Relaxed surfaces of HoTi2Al4 (I4/mmm)

Miller indices refer to the conventional cell with roughly a = 7.0 Å, c = 5.3 Å. A slab's termination, or an adsorbate's site, needn't be the most stable one. Unless it was free, the lattice is the bulk crystal's, which may come from another functional.

A (001) slab (16 Al, 4 Ho and 8 Ti atoms), relaxed in r2SCAN with the first 14 atoms held:
28
Lattice="6.8395 0 0 0 6.8395 0 0 0 24.8928" pbc="T T F"
Ti 3.42 0 10.399
Ti 0 3.42 10.399
Al 1.334 1.334 11.764
Al 5.505 1.334 11.764
Ho 3.42 3.42 11.764
Al 1.334 5.505 11.764
Al 5.505 5.505 11.764
Ti 3.42 0 13.129
Ti 0 3.42 13.129
Ho 0 0 14.493
Al 2.085 2.085 14.493
Al 4.754 2.085 14.493
Al 2.085 4.754 14.493
Al 4.754 4.754 14.493
Ti 3.42 0 7.831
Ti 0 3.42 7.831
Ho 0 0 8.923
Al 2.089 2.089 9.108
Al 4.75 2.089 9.108
Al 2.089 4.75 9.108
Al 4.75 4.75 9.108
Ti 3.42 0 15.949
Ti 0 3.42 15.949
Al 1.316 1.316 17.031
Al 5.524 1.316 17.031
Al 1.316 5.524 17.031
Al 5.524 5.524 17.031
Ho 3.42 3.42 17.076

A (001) slab (16 Al, 4 Ho and 8 Ti atoms), relaxed in r2SCAN with the first 14 atoms held:
28
Lattice="6.8395 0 0 0 6.8395 0 0 0 24.8928" pbc="T T F"
Ti 3.42 0 6.581
Ti 0 3.42 6.581
Ho 0 0 7.673
Al 2.089 2.089 7.858
Al 4.75 2.089 7.858
Al 2.089 4.75 7.858
Al 4.75 4.75 7.858
Ti 3.42 0 9.149
Ti 0 3.42 9.149
Al 1.334 1.334 10.514
Al 5.505 1.334 10.514
Ho 3.42 3.42 10.514
Al 1.334 5.505 10.514
Al 5.505 5.505 10.514
Ti 3.42 0 11.904
Ti 0 3.42 11.904
Ho 0 0 13.123
Al 2.09 2.09 13.23
Al 4.75 2.09 13.23
Al 2.09 4.75 13.23
Al 4.75 4.75 13.23
Ti 3.42 0 14.681
Ti 0 3.42 14.681
Al 1.308 1.308 15.741
Al 5.531 1.308 15.741
Al 1.308 5.531 15.741
Al 5.531 5.531 15.741
Ho 3.42 3.42 15.809

A (001) slab with OH added as an adsorbate (16 Al, 1 H, 4 Ho, 1 O and 8 Ti atoms), relaxed in r2SCAN with the first 14 atoms held:
30
Lattice="6.8395 0 0 0 6.8395 0 0 0 24.8928" pbc="T T F"
Al 1.316 1.316 6.612
Al 5.524 1.316 6.612
Ho 3.42 3.42 6.567
Al 1.316 5.524 6.612
Al 5.524 5.524 6.612
Ti 3.42 0 7.693
Ti 0 3.42 7.693
Ho 0 0 9.149
Al 2.085 2.085 9.149
Al 4.754 2.085 9.149
Al 2.085 4.754 9.149
Al 4.754 4.754 9.149
Ti 3.42 0 10.514
Ti 0 3.42 10.514
Al 5.513 1.326 11.754
Ho 3.383 3.457 11.791
Al 1.332 1.333 11.855
Al 1.314 5.525 11.878
Al 5.506 5.508 11.855
Ti 0.019 3.421 13.242
Ti 3.418 6.82 13.241
Al 4.677 2.162 14.118
Al 2.102 2.087 14.498
Al 4.752 4.737 14.497
Ho 6.8 0.039 14.625
Al 2.09 4.75 14.591
Ti 3.89 0.221 15.835
Ti 6.618 2.949 15.836
O 5.867 0.969 16.596
H 6.246 0.588 17.399

A (001) slab with OH added as an adsorbate (16 Al, 1 H, 4 Ho, 1 O and 8 Ti atoms), relaxed in r2SCAN with the first 14 atoms held:
30
Lattice="6.8395 0 0 0 6.8395 0 0 0 24.8928" pbc="T T F"
Al 1.316 1.316 6.612
Al 5.524 1.316 6.612
Ho 3.42 3.42 6.567
Al 1.316 5.524 6.612
Al 5.524 5.524 6.612
Ti 3.42 0 7.693
Ti 0 3.42 7.693
Ho 0 0 9.149
Al 2.085 2.085 9.149
Al 4.754 2.085 9.149
Al 2.085 4.754 9.149
Al 4.754 4.754 9.149
Ti 3.42 0 10.514
Ti 0 3.42 10.514
Al 5.507 1.325 11.818
Ho 3.394 3.413 11.799
Al 5.509 5.516 11.8
Al 1.325 1.315 11.864
Al 1.33 5.52 11.858
Ti 3.449 0.002 13.222
Ti 0.008 3.423 13.202
Al 4.709 2.124 14.341
Al 4.714 4.711 14.27
Al 2.074 2.06 14.5
Al 2.09 4.773 14.489
Ho 6.749 6.829 14.852
Ti 6.803 3.454 15.701
Ti 3.67 6.821 15.805
O 5.494 6.669 16.741
H 5.698 0.367 17.512

A (001) slab (16 Al, 4 Ho and 8 Ti atoms), relaxed in r2SCAN with the first 14 atoms held:
28
Lattice="6.8395 0 0 0 6.8395 0 0 0 24.8928" pbc="T T F"
Al 1.316 1.316 6.612
Al 5.524 1.316 6.612
Ho 3.42 3.42 6.567
Al 1.316 5.524 6.612
Al 5.524 5.524 6.612
Ti 3.42 0 7.693
Ti 0 3.42 7.693
Ho 0 0 9.149
Al 2.085 2.085 9.149
Al 4.754 2.085 9.149
Al 2.085 4.754 9.149
Al 4.754 4.754 9.149
Ti 3.42 0 10.514
Ti 0 3.42 10.514
Al 1.329 1.328 11.846
Al 5.511 1.329 11.845
Ho 3.419 3.42 11.823
Al 1.328 5.512 11.846
Al 5.511 5.511 11.846
Ti 3.419 -0.001 13.192
Ti 0.001 3.42 13.192
Al 2.091 2.089 14.466
Al 4.751 2.088 14.462
Al 2.091 4.748 14.466
Al 4.751 4.748 14.465
Ho 0.002 6.837 14.645
Ti 0 3.415 15.665
Ti 3.425 6.839 15.665
